Relaxed structures: Pna21 BiInO3(100) on F-43m GaAs(110)

1 cell of BiInO3(100) on 2 of GaAs(110), with [010] along [001]; the film is strained by +0.6% and −4.0% in the plane and +1.6% along its normal. The learned potential PET-MAD placed the film on the substrate, for up to three pairs of terminations. DFT then relaxed up to 6 Å on each side of the interface, with the rest of the substrate held and the rest of the film rigid, and the same atoms of each slab alone.

The strained slab of Pna21 BiInO3(100) alone (14 Bi, 14 In and 42 O atoms), relaxed in r2SCAN+rVV10:
70
Lattice="0 5.6497 0 -7.9899 0 0 0 0 33.6" pbc="T T F"
O -7.858 1.337 6.839
O -4.374 1.324 6.771
Bi -2.096 2.245 7.309
O -6.119 4.337 7.309
Bi -6.074 2.222 7.829
In -4.211 5.182 7.837
In -0.008 5.19 7.893
O -2.123 0.225 7.968
O -3.597 3.314 8.725
O -0.706 3.342 8.787
O -4.609 0.475 9.688
O -7.78 0.401 9.817
O -6.129 3.096 10.418
Bi -2.078 5.107 10.492
In -0.11 2.341 10.701
In -4.127 2.353 10.688
O -2.143 1.616 11.012
Bi -6.017 5.198 11.122
O -3.797 4.221 11.784
O -0.693 4.097 11.956
O -4.687 1.27 12.544
O -7.898 1.436 12.757
Bi -1.929 2.343 13.433
O -6.129 4.454 13.474
In -4.092 5.152 13.761
In -0.095 5.168 13.775
O -2.131 0.212 14.055
Bi -5.924 2.317 14.102
O -3.907 3.234 14.775
O -0.692 3.395 14.99
O -4.684 0.568 15.58
O -7.903 0.412 15.791
O -6.129 3.038 16.51
Bi -1.928 5.138 16.466
In -4.093 2.345 16.793
In -0.099 2.326 16.808
O -2.137 1.631 17.093
Bi -5.922 5.171 17.132
O -3.905 4.26 17.811
O -0.693 4.097 18.023
O -4.687 1.27 18.611
O -7.898 1.436 18.824
Bi -1.929 2.343 19.501
O -6.129 4.454 19.541
In -4.092 5.152 19.828
In -0.095 5.168 19.843
O -2.131 0.212 20.122
Bi -5.924 2.317 20.17
O -3.907 3.234 20.842
O -0.692 3.395 21.057
O -4.684 0.568 21.648
O -7.794 0.442 21.821
Bi -2.016 5.113 22.47
O -6.138 3.037 22.577
In -4.105 2.319 22.904
In -0.13 2.305 22.914
Bi -6.057 5.195 23.121
O -2.135 1.567 23.189
O -3.791 4.268 23.773
O -0.626 4.182 23.911
O -4.709 1.325 24.821
O -7.594 1.365 24.897
O -6.113 4.449 25.631
In -3.997 5.127 25.708
Bi -2.069 2.442 25.767
In -0.208 5.136 25.757
O -2.12 0.327 26.294
Bi -6.091 2.427 26.311
O -3.866 3.327 26.752
O -0.363 3.346 26.825
